Relaxed point defects in Si21Sr7N32 (Pm)

Each is one defect in a periodic cell, named by the atoms that it adds and removes. Nearby atoms may have rearranged, and its site needn't be the most stable one. Unless it was free, the lattice is the bulk crystal's, which may come from another functional.

One Si vacancy (N64Si41Sr14), relaxed in r2SCAN:
119
Lattice="-6.8343 0 -9.2822 0.0292 0 -18.562 -13.6831 -11.4098 -9.2834" pbc="T T T"
Si -16.412 -8.571 -33.35
N -16.69 -9.985 -32.344
N -14.282 -7.099 -30.98
Si -13.266 -5.722 -30.833
Si -15.898 -9.976 -30.742
N -16.554 -8.555 -29.957
N -12.469 -5.866 -29.345
Sr -12.926 -8.451 -29.109
Si -10.927 -5.721 -28.756
Si -16.572 -8.545 -28.202
Si -9.723 -2.864 -28.201
N -10.695 -4.283 -27.76
N -17.487 -9.975 -27.748
N -15.005 -8.418 -27.637
N -13.003 -10.034 -26.541
Si -14.093 -8.545 -26.235
N -13.053 -7.217 -26.192
Si -18.22 -9.976 -26.148
Si -11.382 -7.126 -26.137
Si -11.38 -4.305 -26.131
N -10.868 -8.581 -25.271
N -10.722 -5.727 -25.324
N -14.802 -8.759 -24.716
N -7.953 -2.651 -24.715
Si -16.373 -8.58 -24.132
Si -9.524 -2.83 -24.13
Si -10.769 -5.693 -23.562
Si -3.931 0 -23.514
N -16.723 -9.975 -23.109
Sr -12.751 -8.526 -23.107
N -9.894 -7.146 -23.089
N -9.763 -4.285 -23.135
Sr -5.902 -2.884 -23.106
N -5.542 0 -23.09
N -12.326 -5.673 -22.984
N -14.282 -10.018 -21.683
N -7.433 -1.392 -21.682
N -14.221 -7.118 -21.57
Si -13.281 -5.687 -21.552
N -7.373 -4.292 -21.569
Si -6.442 0 -21.596
Si -15.945 -9.967 -21.521
Si -9.114 -7.139 -21.501
Si -9.051 -4.275 -21.5
N -16.542 -8.552 -20.679
N -9.655 -5.698 -20.659
N -9.693 -2.858 -20.678
N -2.743 0 -20.649
N -5.516 0 -20.185
N -12.484 -5.544 -20.064
Sr -12.987 -8.944 -19.655
Sr -6.138 -2.465 -19.654
Si -10.942 -5.688 -19.475
Si -4.006 0 -19.476
Si -16.494 -8.503 -18.92
Si -9.645 -2.906 -18.919
N -10.71 -7.127 -18.479
Sr -7.668 -5.662 -18.544
N -10.67 -4.259 -18.456
N -3.804 -1.435 -18.464
N -17.363 -9.98 -18.446
N -14.977 -8.319 -18.303
N -8.128 -3.091 -18.302
Si -18.09 -9.984 -16.876
N -13.046 -9.866 -16.942
Si -14.05 -8.494 -16.881
Si -11.397 -4.284 -16.856
Si -7.201 -2.916 -16.88
N -6.197 -1.544 -16.941
Si -4.537 -1.434 -16.865
N -13.071 -7.086 -16.801
Si -11.395 -7.105 -16.85
N -6.223 -4.324 -16.8
N -10.777 -8.538 -16.047
N -10.737 -5.683 -16.043
N -3.928 -2.872 -16.046
N -3.972 0 -16.011
N -14.916 -8.577 -15.415
N -8.067 -2.833 -15.414
Sr -7.627 -5.652 -15.087
Sr -0.934 0 -15.074
Si -9.593 -2.838 -14.787
Si -10.784 -5.717 -14.281
Si -3.979 0 -14.253
Sr -12.811 -8.598 -13.982
Sr -5.962 -2.812 -13.981
N -9.777 -7.125 -13.854
N -9.909 -4.264 -13.808
N -3.04 -1.435 -13.825
N -12.341 -5.736 -13.703
N -5.511 0 -13.602
N -7.462 -4.311 -12.417
N -14.242 -9.965 -12.267
N -7.394 -1.445 -12.266
Si -6.536 0 -12.25
Si -9.065 -7.135 -12.219
Si -9.128 -4.271 -12.22
Si -2.262 -1.443 -12.238
N -2.902 0 -11.476
N -9.669 -5.712 -11.378
N -9.734 -2.855 -11.393
Sr -6.106 -2.959 -10.546
N -5.683 0 -10.512
Si -3.888 0 -10.126
Sr -7.683 -5.748 -9.263
N -10.685 -7.151 -9.175
N -3.679 -1.43 -9.163
N -8.185 -2.992 -9.074
Si -6.35 0 -8.948
N -6.183 -1.375 -7.978
Si -7.274 -2.865 -7.672
N -6.234 -4.192 -7.629
Si -4.407 -1.426 -7.593
N -4.048 -2.828 -6.708
N -3.912 0 -6.749
Sr -0.798 0 -6.273
Sr -7.642 -5.757 -5.806
N -3.036 -1.424 -4.498
Si -2.244 -1.434 -2.897
